Relaxed structures from a DFT study of Al(CH3CH(CH2)CH3)2Cp adsorbed on Al-terminated Al3Ta(110)

They can include metastable forms and reference structures, such as a clean host or a free molecule. Learned potentials proposed many of the starting structures, and made any amorphous part.

A slab (Al89C13H23Ta24), relaxed in rev-vdW-DF2 with the first 64 atoms held:
149
Lattice="13.8361 0 0 -3.2695 13.4442 0 0 0 27.5" pbc="T T F"
Al 2.39 0.84 6
Al 9.308 0.84 6
Al 0.252 2.521 6
Al 7.17 2.521 6
Al 5.032 4.201 6
Al 11.95 4.201 6
Al 2.893 5.882 6
Al 9.811 5.882 6
Al 0.755 7.562 6
Al 7.673 7.562 6
Al -1.383 9.243 6
Al 5.535 9.243 6
Al 3.397 10.923 6
Al 10.315 10.923 6
Al 1.259 12.604 6
Al 8.177 12.604 6
Al 0 0 7.36
Ta 6.918 0 7.36
Al 4.78 1.681 7.36
Ta 11.698 1.681 7.36
Ta 2.642 3.361 7.36
Al 9.56 3.361 7.36
Al 0.503 5.042 7.36
Ta 7.421 5.042 7.36
Ta -1.635 6.722 7.36
Al 5.283 6.722 7.36
Ta 3.145 8.403 7.36
Al 10.063 8.403 7.36
Al 1.007 10.083 7.36
Ta 7.925 10.083 7.36
Ta -1.131 11.764 7.36
Al 5.787 11.764 7.36
Al 2.39 0.84 8.72
Al 9.308 0.84 8.72
Al 0.252 2.521 8.72
Al 7.17 2.521 8.72
Al 5.032 4.201 8.72
Al 11.95 4.201 8.72
Al 2.893 5.882 8.72
Al 9.811 5.882 8.72
Al 0.755 7.562 8.72
Al 7.673 7.562 8.72
Al -1.383 9.243 8.72
Al 5.535 9.243 8.72
Al 3.397 10.923 8.72
Al 10.315 10.923 8.72
Al 1.259 12.604 8.72
Al 8.177 12.604 8.72
Ta 0 0 10.079
Al 6.918 0 10.079
Ta 4.78 1.681 10.079
Al 11.698 1.681 10.079
Al 2.642 3.361 10.079
Ta 9.56 3.361 10.079
Ta 0.503 5.042 10.079
Al 7.421 5.042 10.079
Al -1.635 6.722 10.079
Ta 5.283 6.722 10.079
Al 3.145 8.403 10.079
Ta 10.063 8.403 10.079
Ta 1.007 10.083 10.079
Al 7.925 10.083 10.079
Al -1.131 11.764 10.079
Ta 5.787 11.764 10.079
Al 2.39 0.838 11.416
Al 9.304 0.841 11.396
Al 0.255 2.52 11.414
Al 7.17 2.521 11.412
Al 5.03 4.2 11.412
Al 11.95 4.205 11.407
Al 2.89 5.88 11.413
Al 9.811 5.891 11.407
Al 0.752 7.564 11.41
Al 7.679 7.567 11.422
Al -1.386 9.246 11.391
Al 5.539 9.25 11.417
Al 3.396 10.923 11.419
Al 1.26 12.601 11.412
Al 8.172 12.594 11.355
Al 10.309 10.918 11.5
Ta 6.912 0.006 12.788
Ta 11.695 1.68 12.773
Ta 2.641 3.357 12.796
Ta 7.431 5.042 12.768
Ta -1.63 6.723 12.783
Ta 3.144 8.401 12.783
Ta -1.12 11.747 12.767
Ta 7.89 10.09 12.913
Al 4.776 1.678 13.012
Al 9.564 3.37 12.986
Al 0.503 5.036 13.003
Al 5.292 6.717 12.969
Al 1.02 10.085 12.989
Al 5.751 11.785 12.977
Al -3.256 13.419 12.996
Al 10.079 8.436 13.057
Al 8.173 12.682 13.929
Al 9.281 0.882 14.017
Al 7.165 2.541 14.048
Al 5.033 4.204 14.047
Al 11.953 4.194 14.049
Al 2.896 5.875 14.05
Al 9.831 5.861 14.027
Al 0.768 7.555 14.046
Al -1.339 9.239 14
Al 1.239 12.597 14.05
Al 2.385 0.823 14.058
Al 0.249 2.512 14.052
Al 7.687 7.507 14.12
Al 5.467 9.221 14.08
Al 3.371 10.932 14.064
Al 10.386 10.959 14.356
Al 7.595 10.534 15.591
H 6.946 6.007 16.133
H 7.82 13.061 16.153
H 4.697 7.484 16.275
C 6.902 7.063 16.391
H -1.208 10.807 16.395
C 10.533 11.339 16.361
H 10.602 12.446 16.384
C 5.701 7.837 16.505
H 11.258 8.677 16.492
H 6.193 12.51 16.451
C 7.253 12.242 16.651
H 9.012 7.528 16.944
C 7.974 7.844 16.859
C 6.033 9.083 17.044
H 9.646 11.103 16.978
C -2.083 10.735 17.075
C 7.467 9.124 17.242
H 5.326 9.871 17.298
C 11.522 9.256 17.396
H -1.422 8.79 17.843
H 12.233 0.609 17.879
H 7.978 9.787 17.943
H 10.689 9.148 18.114
H -1.515 12.567 18.116
H 10.557 1.135 18.169
C 7.544 12.416 18.164
C -1.733 11.513 18.348
C 11.319 0.391 18.453
H 8.355 11.726 18.472
H 5.477 12.765 18.746
H -0.852 11.085 18.853
H 5.982 11.069 18.931
C 6.318 12.11 19.029
H -2.575 11.493 19.06
H 11.548 0.526 19.522
H 6.538 12.286 20.093

A slab (Al89C13H23Ta24), relaxed in rev-vdW-DF2 with the first 64 atoms held:
149
Lattice="13.8361 0 0 -3.2695 13.4442 0 0 0 27.5" pbc="T T F"
Al 2.39 0.84 6
Al 9.308 0.84 6
Al 0.252 2.521 6
Al 7.17 2.521 6
Al 5.032 4.201 6
Al 11.95 4.201 6
Al 2.893 5.882 6
Al 9.811 5.882 6
Al 0.755 7.562 6
Al 7.673 7.562 6
Al -1.383 9.243 6
Al 5.535 9.243 6
Al 3.397 10.923 6
Al 10.315 10.923 6
Al 1.259 12.604 6
Al 8.177 12.604 6
Al 0 0 7.36
Ta 6.918 0 7.36
Al 4.78 1.681 7.36
Ta 11.698 1.681 7.36
Ta 2.642 3.361 7.36
Al 9.56 3.361 7.36
Al 0.503 5.042 7.36
Ta 7.421 5.042 7.36
Ta -1.635 6.722 7.36
Al 5.283 6.722 7.36
Ta 3.145 8.403 7.36
Al 10.063 8.403 7.36
Al 1.007 10.083 7.36
Ta 7.925 10.083 7.36
Ta -1.131 11.764 7.36
Al 5.787 11.764 7.36
Al 2.39 0.84 8.72
Al 9.308 0.84 8.72
Al 0.252 2.521 8.72
Al 7.17 2.521 8.72
Al 5.032 4.201 8.72
Al 11.95 4.201 8.72
Al 2.893 5.882 8.72
Al 9.811 5.882 8.72
Al 0.755 7.562 8.72
Al 7.673 7.562 8.72
Al -1.383 9.243 8.72
Al 5.535 9.243 8.72
Al 3.397 10.923 8.72
Al 10.315 10.923 8.72
Al 1.259 12.604 8.72
Al 8.177 12.604 8.72
Ta 0 0 10.079
Al 6.918 0 10.079
Ta 4.78 1.681 10.079
Al 11.698 1.681 10.079
Al 2.642 3.361 10.079
Ta 9.56 3.361 10.079
Ta 0.503 5.042 10.079
Al 7.421 5.042 10.079
Al -1.635 6.722 10.079
Ta 5.283 6.722 10.079
Al 3.145 8.403 10.079
Ta 10.063 8.403 10.079
Ta 1.007 10.083 10.079
Al 7.925 10.083 10.079
Al -1.131 11.764 10.079
Ta 5.787 11.764 10.079
Al 2.391 0.844 11.407
Al 9.307 0.839 11.412
Al 0.251 2.53 11.402
Al 7.166 2.518 11.412
Al 5.027 4.203 11.408
Al 11.955 4.207 11.427
Al 2.889 5.886 11.39
Al 9.816 5.89 11.418
Al 7.672 7.562 11.417
Al -1.387 9.23 11.37
Al 5.536 9.241 11.414
Al 3.396 10.921 11.41
Al 10.312 10.924 11.392
Al 1.262 12.604 11.413
Al 8.178 12.604 11.412
Al 0.748 7.555 11.509
Ta 11.712 1.681 12.766
Ta 2.644 3.366 12.787
Ta 7.414 5.038 12.78
Ta 3.156 8.386 12.768
Ta 7.92 10.089 12.785
Ta -1.133 11.763 12.772
Ta 3.65 13.441 12.794
Ta 12.151 6.728 12.91
Al 0.007 0.007 12.987
Al 4.78 1.676 13.001
Al 9.567 3.349 12.965
Al 5.294 6.724 12.987
Al 10.024 8.426 12.955
Al 1.023 10.054 13.018
Al 5.787 11.765 13.011
Al 0.512 5.085 13.053
Al -1.368 9.315 13.948
Al 2.397 0.832 14.049
Al 0.276 2.499 14.016
Al 7.171 2.512 14.049
Al 5.044 4.194 14.046
Al 2.936 5.883 13.999
Al 5.514 9.237 14.05
Al 3.399 10.911 14.044
Al 10.292 10.959 14.01
Al 1.26 12.597 14.049
Al 9.316 0.843 14.05
Al 11.958 4.145 14.137
Al 9.717 5.837 14.076
Al 7.645 7.574 14.065
Al 8.176 12.623 14.05
Al 0.813 7.599 14.389
Al 11.597 7.263 15.566
H 11.593 2.641 16.189
H 10.406 9.548 16.184
H 9.165 3.799 16.269
H 3.127 7.588 16.329
C 11.407 3.692 16.402
C 0.973 7.391 16.413
H 2.092 9.894 16.387
C 10.107 4.287 16.512
H -0.497 10.138 16.488
H 0.834 6.303 16.568
C 10.902 8.752 16.775
H -1.774 11.32 16.828
C 12.354 4.62 16.88
H -0.409 4.452 16.965
C 10.258 5.568 17.047
C 2.309 7.821 17.045
H 0.149 7.879 16.97
C 11.672 5.812 17.25
H 9.444 6.236 17.319
H 10.062 8.239 17.282
C 2.347 9.327 17.299
C -1.167 10.517 17.279
H 3.342 9.656 17.639
H 12.091 6.564 17.922
C -2.065 9.424 17.856
H 2.641 5.965 18.148
H 1.613 9.607 18.074
H -0.533 10.969 18.058
C 2.602 7.05 18.336
H -1.41 8.662 18.328
H 10.212 10.773 18.554
H 3.565 7.353 18.778
C 10.892 10.01 18.969
H 1.813 7.233 19.085
H 10.274 9.231 19.441
H -2.336 10.487 19.753

A slab (Al89C13H23Ta24), relaxed in rev-vdW-DF2 with the first 64 atoms held:
149
Lattice="13.8361 0 0 -3.2695 13.4442 0 0 0 27.5" pbc="T T F"
Al 2.39 0.84 6
Al 9.308 0.84 6
Al 0.252 2.521 6
Al 7.17 2.521 6
Al 5.032 4.201 6
Al 11.95 4.201 6
Al 2.893 5.882 6
Al 9.811 5.882 6
Al 0.755 7.562 6
Al 7.673 7.562 6
Al -1.383 9.243 6
Al 5.535 9.243 6
Al 3.397 10.923 6
Al 10.315 10.923 6
Al 1.259 12.604 6
Al 8.177 12.604 6
Al 0 0 7.36
Ta 6.918 0 7.36
Al 4.78 1.681 7.36
Ta 11.698 1.681 7.36
Ta 2.642 3.361 7.36
Al 9.56 3.361 7.36
Al 0.503 5.042 7.36
Ta 7.421 5.042 7.36
Ta -1.635 6.722 7.36
Al 5.283 6.722 7.36
Ta 3.145 8.403 7.36
Al 10.063 8.403 7.36
Al 1.007 10.083 7.36
Ta 7.925 10.083 7.36
Ta -1.131 11.764 7.36
Al 5.787 11.764 7.36
Al 2.39 0.84 8.72
Al 9.308 0.84 8.72
Al 0.252 2.521 8.72
Al 7.17 2.521 8.72
Al 5.032 4.201 8.72
Al 11.95 4.201 8.72
Al 2.893 5.882 8.72
Al 9.811 5.882 8.72
Al 0.755 7.562 8.72
Al 7.673 7.562 8.72
Al -1.383 9.243 8.72
Al 5.535 9.243 8.72
Al 3.397 10.923 8.72
Al 10.315 10.923 8.72
Al 1.259 12.604 8.72
Al 8.177 12.604 8.72
Ta 0 0 10.079
Al 6.918 0 10.079
Ta 4.78 1.681 10.079
Al 11.698 1.681 10.079
Al 2.642 3.361 10.079
Ta 9.56 3.361 10.079
Ta 0.503 5.042 10.079
Al 7.421 5.042 10.079
Al -1.635 6.722 10.079
Ta 5.283 6.722 10.079
Al 3.145 8.403 10.079
Ta 10.063 8.403 10.079
Ta 1.007 10.083 10.079
Al 7.925 10.083 10.079
Al -1.131 11.764 10.079
Ta 5.787 11.764 10.079
Al 2.391 0.843 11.407
Al 9.306 0.839 11.413
Al 0.251 2.53 11.4
Al 7.166 2.518 11.412
Al 5.027 4.202 11.408
Al 11.956 4.207 11.428
Al 2.888 5.885 11.394
Al 9.817 5.89 11.417
Al 7.672 7.562 11.417
Al -1.387 9.23 11.367
Al 5.536 9.241 11.41
Al 3.397 10.921 11.416
Al 10.312 10.924 11.391
Al 1.263 12.605 11.413
Al 8.178 12.604 11.412
Al 0.749 7.557 11.511
Ta 11.712 1.681 12.765
Ta 2.644 3.363 12.785
Ta 7.414 5.037 12.78
Ta 3.16 8.387 12.765
Ta 7.92 10.09 12.784
Ta -1.132 11.761 12.773
Ta 3.649 13.441 12.795
Ta 12.153 6.731 12.912
Al 10.023 8.426 12.95
Al 0.007 0.006 12.987
Al 4.78 1.675 13.001
Al 9.568 3.348 12.965
Al 5.293 6.722 12.991
Al 1.027 10.056 13.001
Al 5.787 11.766 13.011
Al 0.512 5.088 13.078
Al -1.365 9.313 13.943
Al 2.398 0.83 14.049
Al 0.278 2.498 14.011
Al 7.172 2.512 14.049
Al 5.043 4.192 14.045
Al 2.933 5.875 14.005
Al 5.521 9.241 14.042
Al 10.294 10.958 14.011
Al 8.178 12.623 14.049
Al 9.318 0.844 14.051
Al 11.958 4.145 14.139
Al 9.716 5.833 14.073
Al 7.647 7.572 14.065
Al 3.397 10.908 14.055
Al 1.26 12.596 14.051
Al 0.848 7.609 14.398
Al 11.545 7.292 15.558
H 11.757 2.684 16.221
H 9.261 3.69 16.239
H 3.666 7.75 16.201
H 10.322 9.56 16.192
C 11.504 3.726 16.409
C 0.908 7.778 16.428
C 10.166 4.238 16.499
H -0.654 10.244 16.509
H 1.995 5.909 16.71
H 1.114 8.842 16.657
H -0.103 7.593 16.84
C 10.818 8.758 16.774
C 12.383 4.713 16.906
H -0.371 4.619 16.996
C 10.226 5.526 17.031
H -1.946 11.373 16.954
C 1.913 6.902 17.207
C 3.307 7.535 17.219
C 11.618 5.854 17.265
H 9.369 6.145 17.286
H 9.978 8.224 17.261
C -1.307 10.559 17.339
H 4.041 6.878 17.712
H 3.28 8.492 17.767
H 11.968 6.631 17.946
C -2.161 9.412 17.876
H -0.661 10.979 18.127
H -1.471 8.658 18.305
C 1.449 6.65 18.647
H 0.475 6.141 18.68
H 10.075 10.67 18.651
C 10.789 9.916 19.023
H 2.173 6.03 19.2
H 1.345 7.608 19.184
H 10.208 9.095 19.47
H -2.446 10.383 19.82

A slab (Al89C13H23Ta24), relaxed in rev-vdW-DF2 with the first 64 atoms held:
149
Lattice="13.8361 0 0 -3.2695 13.4442 0 0 0 27.5" pbc="T T F"
Al 2.39 0.84 6
Al 9.308 0.84 6
Al 0.252 2.521 6
Al 7.17 2.521 6
Al 5.032 4.201 6
Al 11.95 4.201 6
Al 2.893 5.882 6
Al 9.811 5.882 6
Al 0.755 7.562 6
Al 7.673 7.562 6
Al -1.383 9.243 6
Al 5.535 9.243 6
Al 3.397 10.923 6
Al 10.315 10.923 6
Al 1.259 12.604 6
Al 8.177 12.604 6
Al 0 0 7.36
Ta 6.918 0 7.36
Al 4.78 1.681 7.36
Ta 11.698 1.681 7.36
Ta 2.642 3.361 7.36
Al 9.56 3.361 7.36
Al 0.503 5.042 7.36
Ta 7.421 5.042 7.36
Ta -1.635 6.722 7.36
Al 5.283 6.722 7.36
Ta 3.145 8.403 7.36
Al 10.063 8.403 7.36
Al 1.007 10.083 7.36
Ta 7.925 10.083 7.36
Ta -1.131 11.764 7.36
Al 5.787 11.764 7.36
Al 2.39 0.84 8.72
Al 9.308 0.84 8.72
Al 0.252 2.521 8.72
Al 7.17 2.521 8.72
Al 5.032 4.201 8.72
Al 11.95 4.201 8.72
Al 2.893 5.882 8.72
Al 9.811 5.882 8.72
Al 0.755 7.562 8.72
Al 7.673 7.562 8.72
Al -1.383 9.243 8.72
Al 5.535 9.243 8.72
Al 3.397 10.923 8.72
Al 10.315 10.923 8.72
Al 1.259 12.604 8.72
Al 8.177 12.604 8.72
Ta 0 0 10.079
Al 6.918 0 10.079
Ta 4.78 1.681 10.079
Al 11.698 1.681 10.079
Al 2.642 3.361 10.079
Ta 9.56 3.361 10.079
Ta 0.503 5.042 10.079
Al 7.421 5.042 10.079
Al -1.635 6.722 10.079
Ta 5.283 6.722 10.079
Al 3.145 8.403 10.079
Ta 10.063 8.403 10.079
Ta 1.007 10.083 10.079
Al 7.925 10.083 10.079
Al -1.131 11.764 10.079
Ta 5.787 11.764 10.079
Al 9.309 0.84 11.415
Al 0.258 2.522 11.4
Al 7.17 2.522 11.404
Al 5.03 4.2 11.405
Al 11.954 4.2 11.411
Al 2.889 5.885 11.414
Al 9.813 5.881 11.415
Al 0.753 7.564 11.383
Al 7.673 7.558 11.413
Al -1.38 9.246 11.443
Al 5.533 9.243 11.409
Al 3.392 10.924 11.414
Al 10.326 10.931 11.376
Al 1.249 12.599 11.402
Al 8.183 12.607 11.399
Al 2.389 0.835 11.503
Ta 6.919 -0.001 12.787
Ta 11.702 1.683 12.785
Ta 2.63 3.375 12.77
Ta 7.418 5.037 12.792
Ta -1.623 6.728 12.782
Ta 3.147 8.4 12.777
Ta 7.923 10.084 12.781
Ta -1.135 11.761 12.898
Al 0.036 0.049 13.016
Al 4.757 1.665 12.997
Al 9.565 3.363 13
Al 0.499 5.042 12.982
Al 5.284 6.723 13.001
Al 10.067 8.382 13.018
Al 1.004 10.061 13.004
Al 5.779 11.761 13
Al 7.175 2.521 14.027
Al 0.248 2.562 14.023
Al 5.024 4.2 14.032
Al 2.899 5.866 14.048
Al 0.777 7.538 13.986
Al 3.41 10.907 14.049
Al 10.237 10.887 13.959
Al 1.291 12.582 14.026
Al 8.149 12.624 14.017
Al 9.304 0.843 14.057
Al 11.944 4.218 14.051
Al 9.811 5.878 14.057
Al 7.671 7.559 14.051
Al 5.536 9.242 14.05
Al -1.379 9.212 14.173
Al 2.483 0.985 14.403
Al -1.635 11.954 15.613
H 5.246 1.855 15.882
H 10.108 13.321 15.981
H 9.705 11.67 16.414
C 2.612 1.179 16.462
H 2.439 2.273 16.535
H -0.851 7.624 16.517
H 1.681 8.617 16.542
C -0.571 8.668 16.648
C 10.469 12.458 16.578
C 0.768 9.184 16.72
H 0.984 13.276 16.925
H 1.736 0.746 16.973
C 5.015 1.825 16.959
C -1.461 9.703 16.97
H 11.302 9.59 17.122
C 0.702 10.523 17.061
C 3.892 0.831 17.247
C -0.683 10.91 17.2
H 1.556 11.179 17.221
H 4.719 2.842 17.27
H 5.941 1.558 17.492
H 13.093 1.464 17.707
H -0.995 11.652 17.944
H 11.728 0.353 17.962
C 10.408 12.834 18.081
C 12.752 0.594 18.291
H -2.427 13.138 18.439
H 8.951 11.319 18.642
C 3.644 0.775 18.759
H 10.637 10.799 18.877
C 9.955 11.657 18.95
H 2.889 0.021 19.03
H 3.28 1.751 19.12
H 4.569 0.534 19.307
H 12.711 0.889 19.351
H 9.9 11.949 20.01

A slab (Al89C13H23Ta24), relaxed in rev-vdW-DF2 with the first 64 atoms held:
149
Lattice="13.8361 0 0 -3.2695 13.4442 0 0 0 27.5" pbc="T T F"
Al 2.39 0.84 6
Al 9.308 0.84 6
Al 0.252 2.521 6
Al 7.17 2.521 6
Al 5.032 4.201 6
Al 11.95 4.201 6
Al 2.893 5.882 6
Al 9.811 5.882 6
Al 0.755 7.562 6
Al 7.673 7.562 6
Al -1.383 9.243 6
Al 5.535 9.243 6
Al 3.397 10.923 6
Al 10.315 10.923 6
Al 1.259 12.604 6
Al 8.177 12.604 6
Al 0 0 7.36
Ta 6.918 0 7.36
Al 4.78 1.681 7.36
Ta 11.698 1.681 7.36
Ta 2.642 3.361 7.36
Al 9.56 3.361 7.36
Al 0.503 5.042 7.36
Ta 7.421 5.042 7.36
Ta -1.635 6.722 7.36
Al 5.283 6.722 7.36
Ta 3.145 8.403 7.36
Al 10.063 8.403 7.36
Al 1.007 10.083 7.36
Ta 7.925 10.083 7.36
Ta -1.131 11.764 7.36
Al 5.787 11.764 7.36
Al 2.39 0.84 8.72
Al 9.308 0.84 8.72
Al 0.252 2.521 8.72
Al 7.17 2.521 8.72
Al 5.032 4.201 8.72
Al 11.95 4.201 8.72
Al 2.893 5.882 8.72
Al 9.811 5.882 8.72
Al 0.755 7.562 8.72
Al 7.673 7.562 8.72
Al -1.383 9.243 8.72
Al 5.535 9.243 8.72
Al 3.397 10.923 8.72
Al 10.315 10.923 8.72
Al 1.259 12.604 8.72
Al 8.177 12.604 8.72
Ta 0 0 10.079
Al 6.918 0 10.079
Ta 4.78 1.681 10.079
Al 11.698 1.681 10.079
Al 2.642 3.361 10.079
Ta 9.56 3.361 10.079
Ta 0.503 5.042 10.079
Al 7.421 5.042 10.079
Al -1.635 6.722 10.079
Ta 5.283 6.722 10.079
Al 3.145 8.403 10.079
Ta 10.063 8.403 10.079
Ta 1.007 10.083 10.079
Al 7.925 10.083 10.079
Al -1.131 11.764 10.079
Ta 5.787 11.764 10.079
Al 2.389 0.839 11.41
Al 9.306 0.843 11.416
Al 0.251 2.524 11.39
Al 7.173 2.523 11.416
Al 5.033 4.204 11.412
Al 11.956 4.211 11.399
Al 2.894 5.885 11.399
Al 9.816 5.887 11.444
Al 0.751 7.559 11.45
Al 7.674 7.56 11.384
Al -1.386 9.234 11.389
Al 5.538 9.238 11.413
Al 3.396 10.921 11.416
Al 10.315 10.92 11.411
Al 1.26 12.603 11.417
Al 8.177 12.605 11.412
Ta 6.918 -0.001 12.795
Ta 11.7 1.689 12.79
Ta 2.646 3.357 12.781
Ta 7.429 5.056 12.789
Ta 3.152 8.391 12.779
Ta 7.919 10.085 12.778
Ta -1.135 11.76 12.792
Ta -1.614 6.721 12.885
Al 4.783 1.678 13.005
Al 9.557 3.381 13.034
Al 0.537 5.059 12.984
Al 5.282 6.716 12.989
Al 10.041 8.389 12.995
Al 0.999 10.067 12.991
Al 5.784 11.765 13.007
Al 10.564 13.442 13.003
Al 2.396 0.838 14.047
Al 0.272 2.509 14.001
Al 5.049 4.197 14.05
Al 11.949 4.175 14.008
Al 2.929 5.872 14.022
Al 7.646 7.573 13.986
Al 5.52 9.247 14.048
Al -1.435 9.268 13.996
Al 10.287 10.938 14.042
Al 9.308 0.844 14.054
Al 7.172 2.525 14.055
Al 3.39 10.917 14.058
Al 1.258 12.597 14.058
Al 8.172 12.611 14.054
Al 9.812 5.908 14.183
Al 0.838 7.601 14.207
Al -0.947 6.407 15.758
H 0.542 4.317 15.94
H 1.144 8.862 15.893
H 0.08 1.959 16.445
C 0.55 8.046 16.374
H 8.803 8.993 16.442
H 8.196 6.345 16.546
C 9.19 6.781 16.646
C -0.138 4.777 16.687
C 9.502 8.186 16.66
H -0.362 8.609 16.656
H 11.962 3.438 16.821
H 2.539 6.077 16.813
H 3.316 7.679 16.756
C 10.339 6.068 16.998
C 10.832 8.331 16.995
H 11.351 9.279 17.134
H 10.386 4.997 17.18
C 11.423 7.017 17.18
C 12.891 3.658 17.39
H 0.555 5.189 17.445
C 2.672 7.023 17.365
C -0.146 2.352 17.454
C 1.334 7.699 17.658
H 2.17 9.693 17.943
H 13.138 1.561 17.988
H 0.818 2.513 17.963
H 12.156 6.862 17.983
H 3.209 6.79 18.298
H 0.724 7.007 18.267
C 1.551 8.966 18.496
H 0.595 9.455 18.737
C 12.495 4.045 18.821
H 11.9 4.966 18.871
H 11.908 3.245 19.299
H -0.433 4.201 19.428
H 2.064 8.735 19.443
